Relaxed structures: Ge0.875Sn0.125/Si on Ge(110)

Each layer is strained to the substrate's lattice, and an alloy is one quasirandom cell.

A superlattice of the two layers (Ge56Si64Sn8), relaxed in r2SCAN:
128
Lattice="7.9903 0 0 0 11.3 0 0 0 31.6063" pbc="T T T"
Ge 7.975 -0.001 1.017
Ge 1.994 4.241 0.973
Ge 5.992 4.224 0.995
Ge 4.007 5.667 1.019
Ge 7.973 5.671 0.983
Ge 1.991 9.857 0.996
Ge 5.993 9.854 0.963
Ge 4.004 11.285 0.996
Ge 2.003 2.756 2.905
Ge 4.018 1.415 2.987
Ge 7.961 1.422 3.028
Ge 5.978 2.867 3.036
Ge 7.949 7.058 3.003
Ge 1.994 8.411 2.976
Ge 5.986 8.535 3.016
Ge 4.027 7.056 3.057
Ge 7.913 5.63 4.977
Ge 5.973 10.019 4.98
Ge 7.93 0.131 5.113
Ge 4.048 0.166 5.082
Sn 2.012 4.153 5.07
Ge 5.964 4.211 5.111
Ge 4.052 5.718 5.124
Sn 2.012 9.893 5.11
Ge 4.023 1.414 7.219
Ge 7.957 1.408 7.227
Ge 5.992 2.867 7.209
Sn 0.05 6.961 7.183
Ge 3.964 6.987 7.225
Sn 5.923 8.622 7.159
Ge 1.992 2.773 7.276
Ge 2.088 8.486 7.283
Ge -0.001 0.018 9.275
Ge 4.002 0.036 9.281
Ge 2.012 4.191 9.282
Ge 5.975 4.2 9.273
Ge 4.003 5.625 9.27
Ge 7.981 5.551 9.341
Ge 2.015 9.896 9.273
Ge 5.985 9.968 9.342
Ge 2.012 2.76 11.231
Ge 1.998 8.419 11.231
Ge 4.005 1.424 11.286
Ge 7.977 1.433 11.288
Ge 5.972 2.843 11.304
Ge 4.022 7.056 11.287
Ge 7.959 7.056 11.269
Ge 5.988 8.519 11.291
Ge 7.91 5.658 13.265
Ge 5.978 9.989 13.266
Ge 4.054 0.141 13.354
Ge 7.929 0.12 13.363
Sn 2.008 4.178 13.373
Ge 5.968 4.219 13.362
Ge 4.058 5.733 13.37
Sn 2.011 9.875 13.385
Ge 4.033 1.398 15.49
Ge 7.953 1.392 15.483
Ge 5.995 2.89 15.473
Sn 0.044 6.956 15.491
Ge 3.97 6.97 15.493
Sn 5.919 8.641 15.477
Ge 1.995 2.772 15.57
Ge 2.091 8.488 15.575
Si 3.994 0.021 17.497
Si 2.014 4.199 17.518
Si 5.98 4.229 17.487
Si 3.991 5.583 17.467
Si 2.02 9.934 17.488
Si 0.012 11.294 17.469
Si 0.008 5.5 17.578
Si 5.985 10.025 17.6
Si 3.993 7.076 19.326
Si 2.001 8.454 19.346
Si 0.017 1.435 19.354
Si 3.985 1.436 19.385
Si 2.009 2.795 19.404
Si 5.987 2.779 19.358
Si 0.007 7.07 19.357
Si 5.995 8.444 19.361
Si 5.997 4.253 21.231
Si 4 5.636 21.23
Si 1.997 9.887 21.243
Si 0.001 11.268 21.232
Si 3.999 11.257 21.244
Si 1.998 4.267 21.258
Si 0 5.642 21.255
Si 5.997 9.88 21.254
Si 0.001 1.421 23.122
Si 3.997 1.418 23.125
Si 2 2.804 23.131
Si 5.994 2.803 23.122
Si 0 7.073 23.146
Si 3.999 7.073 23.128
Si 1.998 8.449 23.134
Si 5.995 8.451 23.146
Si 1.999 4.243 25.02
Si 5.993 4.244 25.017
Si 0.001 5.623 25.024
Si 3.996 5.625 25.018
Si 1.999 9.897 25.018
Si 5.993 9.9 25.024
Si 0.001 11.279 25.018
Si 3.996 11.28 25.02
Si 0 1.423 26.91
Si 3.996 1.423 26.909
Si 1.999 2.8 26.904
Si 5.992 2.801 26.909
Si 3.997 7.071 26.91
Si 7.989 7.071 26.908
Si 1.998 8.451 26.905
Si 5.993 8.454 26.908
Si 1.998 4.249 28.782
Si 5.992 4.247 28.799
Si 0 5.618 28.788
Si 3.994 5.62 28.799
Si 1.997 9.903 28.787
Si 5.992 9.904 28.79
Si 0.001 11.275 28.8
Si 3.993 11.275 28.796
Si 0.001 7.088 30.645
Si 5.993 8.427 30.641
Si 0.003 1.437 30.676
Si 3.988 1.435 30.669
Si 1.997 2.797 30.651
Si 5.99 2.779 30.669
Si 3.991 7.088 30.668
Si 1.995 8.442 30.651
